Relaxed surfaces of In4Ga2O9 (C2/m)

Miller indices refer to the conventional cell with roughly a = 13.2 Å, b = 9.9 Å, c = 6.1 Å, beta = 102.0°. A slab's termination, or an adsorbate's site, needn't be the most stable one. Unless it was free, the lattice is the bulk crystal's, which may come from another functional.

A (100) slab (8 Ga, 16 In and 36 O atoms), relaxed in r2SCAN:
60
Lattice="6.1395 0 0 0 9.8683 0 0 0 25.2046" pbc="T T F"
O 1.384 0 7.248
O 4.948 0 7.248
O 1.495 3.319 7.297
O 4.822 3.316 7.323
O 1.495 6.549 7.297
O 4.822 6.552 7.323
In 0.097 1.692 7.528
In 0.097 8.176 7.528
In 0.09 4.934 7.605
In 3.168 0 8.205
Ga 3.152 3.337 8.176
Ga 3.152 6.532 8.176
O 3.132 1.8 9.229
O 3.143 4.934 9.153
O 3.132 8.068 9.229
O 0.1 1.798 9.636
O 0.1 8.07 9.636
O 0.126 4.934 9.73
In 0.101 0 10.635
Ga 0.056 3.332 10.667
Ga 0.056 6.536 10.667
In 3.166 4.934 11.317
In 3.217 1.693 11.377
In 3.217 8.175 11.377
O 4.443 0 11.489
O 4.574 3.335 11.536
O 4.574 6.534 11.536
O 1.688 3.282 11.589
O 1.688 6.586 11.589
O 1.831 0 11.67
O 2.89 4.934 13.535
O 3.033 1.652 13.616
O 3.033 8.216 13.616
O 0.148 1.6 13.669
O 0.279 4.934 13.715
O 0.148 8.269 13.669
In 1.505 3.241 13.828
In 1.505 6.627 13.828
In 1.555 0 13.887
Ga 4.666 1.602 14.537
Ga 4.666 8.267 14.537
In 4.621 4.934 14.57
O 4.596 0 15.475
O 4.621 3.136 15.568
O 4.621 6.733 15.568
O 1.59 3.134 15.975
O 1.59 6.734 15.975
O 1.579 0 16.051
Ga 1.57 1.598 17.029
In 1.553 4.934 17
Ga 1.57 8.271 17.029
In 4.631 0 17.599
In 4.625 3.242 17.677
In 4.625 6.626 17.677
O 3.226 1.615 17.907
O 6.039 1.618 17.882
O 3.226 8.254 17.907
O 6.039 8.251 17.882
O 3.337 4.934 17.957
O 5.913 4.934 17.957
